Relaxed structures: Fd-3m YRh2(110) on I4/mcm Ba3SiO5(112)

2 cells of YRh2(110) on 1 of Ba3SiO5(112), with [001] along [11-1]; the film is strained by +1.7% and −3.1% in the plane and +0.6% along its normal. The learned potential PET-MAD placed the film on the substrate, for up to three pairs of terminations. DFT then relaxed up to 6 Å on each side of the interface, with the rest of the substrate held and the rest of the film rigid, and the same atoms of each slab alone.

The interface (30 Ba, 50 O, 40 Rh, 10 Si and 20 Y atoms), relaxed in r2SCAN+rVV10:
150
Lattice="7.6082 0 0 0 10.2555 0 0 0 46.08" pbc="T T F"
Ba 6.885 0.659 6.855
Ba 4.019 5.112 7.013
O 4.858 2.615 7.051
Ba 0.96 7.552 7.995
O 6.074 8.958 7.96
O 6.083 6.344 8.109
O 3.689 7.572 8.128
O 1.148 0.052 8.314
O 1.861 5.057 8.27
Si 5.233 2.584 8.63
Si 5.267 7.684 8.561
O 6.857 2.461 8.815
Ba 1.876 2.54 8.897
O 4.534 1.314 9.389
O 4.634 3.926 9.358
O 5.251 7.791 10.205
Ba 3.133 9.604 10.25
Ba 6.911 5.059 10.396
Ba 3.138 5.839 10.467
Ba 6.909 10.253 10.473
O 0.89 7.673 10.637
O 1.75 1.252 11.593
O 1.756 3.869 11.589
Ba 4.349 2.553 11.818
O 7.036 2.576 12.003
O 4.848 0 12.285
Si 1.044 2.564 12.285
O 4.848 5.128 12.285
Si 1.044 7.692 12.285
O 2.656 7.692 12.592
Ba 5.32 7.692 12.802
O 0.318 6.378 12.948
O 0.318 9.005 12.948
O 1.203 2.564 13.918
Ba 2.772 0 14.179
Ba 6.576 0.7 14.179
Ba 6.576 4.428 14.179
Ba 2.772 5.128 14.179
O 4.342 2.564 14.44
O 5.227 6.378 15.41
O 5.227 9.005 15.41
Ba 0.225 7.692 15.556
O 2.888 7.692 15.766
O 0.696 0 16.073
Si 4.5 2.564 16.073
O 0.696 5.128 16.073
Si 4.5 7.692 16.073
O 6.112 2.564 16.38
Ba 1.168 2.564 16.59
O 3.773 1.25 16.736
O 3.773 3.877 16.736
O 4.659 7.692 17.706
Ba 6.228 0 17.967
Ba 6.228 5.128 17.967
Ba 2.424 5.827 17.967
Ba 2.424 9.556 17.967
O 0.19 7.692 18.228
O 1.075 1.25 19.198
O 1.075 3.877 19.198
Ba 3.681 2.564 19.344
O 6.344 2.564 19.554
O 4.182 0.047 19.917
Si 0.333 2.567 19.88
O 4.172 5.084 19.939
Si 0.345 7.683 19.869
O 1.966 7.689 20.159
Ba 4.731 7.703 20.388
O 7.256 6.342 20.494
O 7.235 9.014 20.5
O 0.452 2.585 21.508
Ba 2.015 10.175 21.488
Ba 2.08 5.248 21.588
Ba 5.886 4.469 21.779
Ba 5.847 0.565 21.922
O 4.099 2.535 22.176
O 4.58 6.419 22.812
O 4.184 9.054 22.773
O 2.193 1.283 23.591
Si 3.254 2.499 23.583
Si 3.888 7.679 23.579
O 2.332 3.847 23.705
O 2.271 7.407 23.674
Ba 7.322 7.369 24.641
Ba 0.15 2.601 24.764
O 4.269 2.394 24.892
O 4.504 7.773 25.128
O 7.306 10.055 25.069
O 6.409 4.942 25.288
Ba 3.695 5.17 25.276
Ba 2.53 9.798 25.266
Y 6.863 10.123 27.146
Y 4.425 2.331 27.202
Y 6.699 4.962 27.398
Y 4.556 7.675 27.471
Rh 1.787 3.719 27.692
Rh 1.771 6.296 27.673
Rh 1.81 1.19 27.751
Rh 1.79 8.82 27.886
Rh 7.292 2.423 28.559
Rh 3.796 5.002 28.648
Rh 7.27 7.54 28.567
Rh 3.9 10.157 28.609
Rh 5.592 1.157 30.116
Y 2.791 2.425 30.104
Rh 5.566 3.705 30.091
Y 0.794 4.993 30.12
Rh 5.569 6.274 30.128
Rh 5.59 8.85 30.129
Y 0.738 10.135 30.125
Y 2.752 7.564 30.165
Rh 7.522 2.454 31.328
Rh 3.652 4.989 31.35
Rh 7.508 7.549 31.343
Rh 3.661 10.126 31.354
Rh 1.777 1.151 32.72
Y 4.614 2.434 32.721
Rh 1.778 3.715 32.72
Y 6.548 4.998 32.721
Rh 1.777 6.279 32.72
Y 4.614 7.562 32.721
Rh 1.778 8.842 32.72
Y 6.548 10.126 32.721
Rh 7.484 2.437 34.049
Rh 3.679 4.997 34.049
Rh 7.484 7.564 34.049
Rh 3.679 10.125 34.049
Rh 5.584 1.151 35.408
Y 2.754 2.434 35.427
Rh 5.581 3.713 35.405
Y 0.8 4.998 35.427
Rh 5.584 6.278 35.408
Y 2.754 7.562 35.427
Rh 5.581 8.841 35.405
Y 0.8 10.125 35.427
Rh 7.447 2.432 36.69
Rh 3.719 4.996 36.685
Rh 7.447 7.56 36.69
Rh 3.719 10.124 36.685
Rh 1.773 1.145 37.969
Rh 1.783 3.709 37.973
Rh 1.773 6.273 37.969
Rh 1.783 8.837 37.973
Y 4.503 2.43 38.264
Y 6.661 4.994 38.264
Y 4.503 7.558 38.264
Y 6.661 10.122 38.264
Rh 7.312 2.431 39.212
Rh 3.866 4.993 39.207
Rh 7.312 7.558 39.212
Rh 3.866 10.121 39.207

The strained slab of Fd-3m YRh2(110) alone (40 Rh and 20 Y atoms), relaxed in r2SCAN+rVV10:
60
Lattice="7.6082 0 0 0 10.2555 0 0 0 25.6" pbc="T T F"
Y 4.441 2.444 6.927
Y 6.726 5.009 6.928
Y 4.439 7.572 6.926
Y 6.726 10.135 6.928
Rh 1.78 1.162 7.077
Rh 1.779 3.726 7.077
Rh 1.78 6.289 7.076
Rh 1.779 8.853 7.076
Rh 7.426 2.443 8.12
Rh 3.742 5.007 8.12
Rh 7.426 7.571 8.12
Rh 3.742 10.135 8.12
Rh 5.581 1.166 9.474
Rh 5.587 3.729 9.474
Rh 5.581 6.293 9.473
Rh 5.587 8.857 9.474
Y 2.731 2.444 9.57
Y 0.829 5.007 9.57
Y 2.731 7.571 9.57
Y 0.829 10.135 9.57
Rh 7.497 2.444 10.787
Rh 3.671 5.008 10.787
Rh 7.497 7.571 10.787
Rh 3.671 10.135 10.787
Rh 1.779 1.161 12.153
Y 4.616 2.444 12.154
Rh 1.78 3.725 12.153
Y 6.55 5.009 12.154
Rh 1.779 6.289 12.153
Y 4.616 7.572 12.154
Rh 1.78 8.853 12.153
Y 6.55 10.136 12.154
Rh 7.486 2.447 13.482
Rh 3.682 5.007 13.482
Rh 7.486 7.574 13.482
Rh 3.682 10.135 13.482
Rh 5.586 1.161 14.841
Rh 5.583 3.724 14.838
Rh 5.586 6.289 14.841
Rh 5.583 8.851 14.838
Y 2.756 2.444 14.86
Y 0.802 5.008 14.86
Y 2.756 7.572 14.86
Y 0.802 10.136 14.86
Rh 7.449 2.442 16.123
Rh 3.721 5.006 16.119
Rh 7.449 7.57 16.123
Rh 3.721 10.134 16.119
Rh 1.775 1.155 17.402
Rh 1.785 3.72 17.406
Rh 1.775 6.283 17.402
Rh 1.785 8.848 17.406
Y 4.505 2.441 17.697
Y 6.663 5.004 17.697
Y 4.505 7.568 17.697
Y 6.663 10.132 17.697
Rh 7.314 2.441 18.645
Rh 3.868 5.003 18.64
Rh 7.314 7.569 18.645
Rh 3.868 10.131 18.64

The strained slab of Fd-3m YRh2(110) alone (40 Rh and 20 Y atoms), relaxed in r2SCAN+rVV10:
60
Lattice="7.6082 0 0 0 10.2555 0 0 0 25.6" pbc="T T F"
Rh 4.165 2.541 6.94
Rh 0.124 5.104 6.94
Rh 4.165 7.668 6.94
Rh 0.124 10.232 6.94
Y 7.005 2.541 7.94
Y 4.89 5.105 7.94
Y 7.005 7.668 7.94
Y 4.89 10.232 7.94
Rh 2.144 1.26 8.209
Rh 2.144 3.823 8.209
Rh 2.144 6.387 8.209
Rh 2.144 8.951 8.209
Rh 4.079 2.541 9.494
Rh 0.208 5.105 9.494
Rh 4.079 7.669 9.494
Rh 0.208 10.233 9.494
Y 1.17 2.542 10.734
Y 3.117 5.106 10.733
Y 1.17 7.669 10.734
Y 3.117 10.234 10.733
Rh 5.948 1.26 10.792
Rh 5.947 3.824 10.791
Rh 5.948 6.387 10.792
Rh 5.947 8.951 10.791
Rh 4.046 2.543 12.116
Rh 0.241 5.104 12.117
Rh 4.046 7.671 12.116
Rh 0.241 10.232 12.117
Rh 2.144 1.258 13.448
Y 6.914 2.542 13.449
Rh 2.143 3.822 13.447
Y 4.98 5.105 13.448
Rh 2.144 6.386 13.448
Y 6.914 7.669 13.449
Rh 2.143 8.95 13.447
Y 4.98 10.233 13.448
Rh 4.053 2.54 14.819
Rh 0.235 5.103 14.818
Rh 4.053 7.668 14.819
Rh 0.235 10.231 14.818
Y 1.19 2.538 16.021
Y 3.099 5.102 16.022
Y 1.19 7.665 16.021
Y 3.099 10.23 16.022
Rh 5.944 1.248 16.13
Rh 5.955 3.812 16.133
Rh 5.944 6.376 16.13
Rh 5.955 8.94 16.133
Rh 4.091 2.536 17.496
Rh 0.2 5.1 17.498
Rh 4.091 7.664 17.496
Rh 0.2 10.228 17.498
Rh 2.148 1.253 18.556
Y 7.051 2.536 18.641
Rh 2.146 3.817 18.555
Y 4.846 5.099 18.642
Rh 2.148 6.381 18.556
Y 7.051 7.664 18.641
Rh 2.146 8.945 18.555
Y 4.846 10.227 18.642

The interface (30 Ba, 50 O, 40 Rh, 10 Si and 20 Y atoms), relaxed in r2SCAN+rVV10:
150
Lattice="7.6082 0 0 0 10.2555 0 0 0 46.08" pbc="T T F"
Ba 6.885 0.659 6.739
O 4.858 2.615 6.935
Ba 4.019 5.112 6.896
O 6.074 8.958 7.844
Ba 0.96 7.552 7.878
O 6.083 6.344 7.993
O 3.689 7.572 8.012
O 1.148 0.052 8.198
O 1.861 5.057 8.154
Si 5.267 7.684 8.445
Si 5.233 2.584 8.514
O 6.857 2.461 8.698
Ba 1.876 2.54 8.781
O 4.634 3.926 9.242
O 4.534 1.314 9.273
O 5.251 7.791 10.088
Ba 3.133 9.604 10.134
Ba 6.911 5.059 10.28
Ba 3.138 5.839 10.351
Ba 6.909 10.253 10.357
O 0.89 7.673 10.52
O 1.75 1.252 11.477
O 1.756 3.869 11.473
Ba 4.349 2.553 11.701
O 7.036 2.576 11.887
O 4.848 0 12.169
Si 1.044 2.564 12.169
O 4.848 5.128 12.169
Si 1.044 7.692 12.169
O 2.656 7.692 12.476
Ba 5.32 7.692 12.685
O 0.318 6.378 12.832
O 0.318 9.005 12.832
O 1.203 2.564 13.802
Ba 2.772 0 14.063
Ba 6.576 0.7 14.063
Ba 6.576 4.428 14.063
Ba 2.772 5.128 14.063
O 4.342 2.564 14.323
O 5.227 6.378 15.294
O 5.227 9.005 15.294
Ba 0.225 7.692 15.44
O 2.888 7.692 15.649
O 0.696 0 15.957
Si 4.5 2.564 15.957
O 0.696 5.128 15.957
Si 4.5 7.692 15.957
O 6.112 2.564 16.264
Ba 1.168 2.564 16.474
O 3.773 1.25 16.62
O 3.773 3.877 16.62
O 4.659 7.692 17.59
Ba 6.228 0 17.851
Ba 6.228 5.128 17.851
Ba 2.424 5.827 17.851
Ba 2.424 9.556 17.851
O 0.19 7.692 18.111
O 1.075 1.25 19.082
O 1.075 3.877 19.082
Ba 3.681 2.564 19.228
O 6.344 2.564 19.438
O 4.201 0.02 19.684
O 4.138 5.098 19.748
Si 0.322 7.676 19.746
Si 0.35 2.571 19.753
O 1.935 7.667 20.056
Ba 4.633 7.731 20.257
O 7.178 6.368 20.383
O 7.209 8.977 20.435
O 0.521 2.61 21.378
Ba 5.827 4.379 21.519
Ba 2.068 10.239 21.468
Ba 2.011 5.278 21.741
Ba 5.928 0.686 21.832
O 3.684 1.965 22.309
O 4.549 6.532 22.767
O 4.424 9.112 22.943
Ba 7.169 7.76 23.103
O 2.168 7.736 23.211
O 7.407 5.181 23.323
O 0.326 0.124 23.391
Si 3.762 7.752 23.523
Si 3.841 2.55 23.819
O 3.235 4.056 23.802
Ba 0.589 2.83 24.123
O 5.446 2.563 24.221
Ba 5.372 5.195 24.818
O 3.005 1.754 25.017
Ba 1.822 9.701 25.104
O 3.952 7.619 25.195
Rh 5.95 2.413 26.428
Rh 5.955 7.606 26.497
Y 3.172 2.337 27.177
Y 3.278 7.411 27.388
Y 5.482 10.096 27.565
Rh 0.508 3.641 27.72
Rh 0.476 6.172 27.678
Rh 0.53 1.064 27.771
Rh 0.512 8.739 27.8
Y 5.363 4.832 27.984
Rh 2.511 4.901 28.848
Rh 2.573 10.03 28.802
Rh 6.295 2.35 29.047
Rh 6.304 7.424 29.067
Y 1.652 2.316 30.186
Y 1.613 7.472 30.226
Rh 4.403 8.745 30.247
Rh 4.415 1.043 30.28
Rh 4.377 6.191 30.335
Y 7.236 10.032 30.322
Rh 4.386 3.601 30.353
Y 7.338 4.892 30.365
Rh 6.313 2.333 31.619
Rh 2.46 4.893 31.593
Rh 6.32 7.465 31.608
Rh 2.486 10.025 31.572
Rh 0.575 1.05 32.932
Y 3.413 2.334 32.932
Rh 0.576 3.614 32.931
Y 5.347 4.897 32.932
Rh 0.575 6.178 32.932
Y 3.413 7.462 32.932
Rh 0.576 8.742 32.931
Y 5.347 10.025 32.932
Rh 6.259 2.33 34.221
Rh 6.259 7.458 34.221
Rh 2.477 4.896 34.311
Rh 2.477 10.024 34.311
Rh 4.394 1.037 35.626
Y 1.556 2.329 35.561
Rh 4.388 3.614 35.623
Y 7.215 4.894 35.558
Rh 4.394 6.165 35.626
Y 1.556 7.457 35.561
Rh 4.388 8.742 35.623
Y 7.215 10.022 35.558
Rh 6.304 2.33 36.823
Rh 6.304 7.457 36.823
Rh 2.552 4.89 37.024
Rh 2.552 10.017 37.024
Rh 0.579 1.043 38.077
Rh 0.582 3.609 38.081
Rh 0.579 6.171 38.077
Rh 0.582 8.737 38.081
Y 3.357 2.326 38.248
Y 3.357 7.454 38.248
Y 5.541 4.89 38.358
Y 5.541 10.018 38.358
Rh 6.013 2.326 39.346
Rh 6.013 7.453 39.346

The strained slab of Fd-3m YRh2(110) alone (40 Rh and 20 Y atoms), relaxed in r2SCAN+rVV10:
60
Lattice="7.6082 0 0 0 10.2555 0 0 0 25.92" pbc="T T F"
Rh 5.936 2.355 6.525
Rh 5.936 7.482 6.525
Y 5.456 4.919 7.524
Y 5.457 10.046 7.523
Y 3.258 2.354 7.649
Y 3.258 7.483 7.649
Rh 0.465 1.078 7.827
Rh 0.465 3.632 7.828
Rh 0.465 6.205 7.827
Rh 0.465 8.759 7.828
Rh 2.43 4.919 8.922
Rh 2.43 10.047 8.922
Rh 6.17 2.355 9.073
Rh 6.17 7.483 9.073
Rh 4.281 1.074 10.31
Y 1.445 2.355 10.307
Rh 4.282 3.638 10.311
Y 7.11 4.919 10.329
Rh 4.281 6.202 10.31
Y 1.445 7.483 10.307
Rh 4.282 8.766 10.311
Y 7.11 10.047 10.329
Rh 6.195 2.355 11.648
Rh 2.372 4.92 11.622
Rh 6.195 7.484 11.648
Rh 2.372 10.047 11.622
Rh 0.469 1.074 12.968
Y 3.307 2.357 12.969
Rh 0.47 3.638 12.968
Y 5.242 4.921 12.969
Rh 0.469 6.201 12.968
Y 3.307 7.485 12.969
Rh 0.47 8.765 12.968
Y 5.242 10.048 12.969
Rh 6.154 2.354 14.258
Rh 2.372 4.92 14.348
Rh 6.154 7.482 14.258
Rh 2.372 10.047 14.348
Y 1.45 2.353 15.598
Y 7.11 4.918 15.595
Y 1.45 7.481 15.598
Y 7.11 10.046 15.595
Rh 4.289 1.06 15.662
Rh 4.283 3.638 15.66
Rh 4.289 6.188 15.662
Rh 4.283 8.765 15.66
Rh 6.198 2.353 16.86
Rh 6.198 7.481 16.86
Rh 2.447 4.913 17.061
Rh 2.447 10.041 17.061
Rh 0.474 1.067 18.114
Rh 0.477 3.633 18.118
Rh 0.474 6.194 18.114
Rh 0.477 8.76 18.118
Y 3.251 2.35 18.285
Y 3.251 7.478 18.285
Y 5.435 4.913 18.395
Y 5.435 10.041 18.395
Rh 5.908 2.349 19.383
Rh 5.908 7.477 19.383
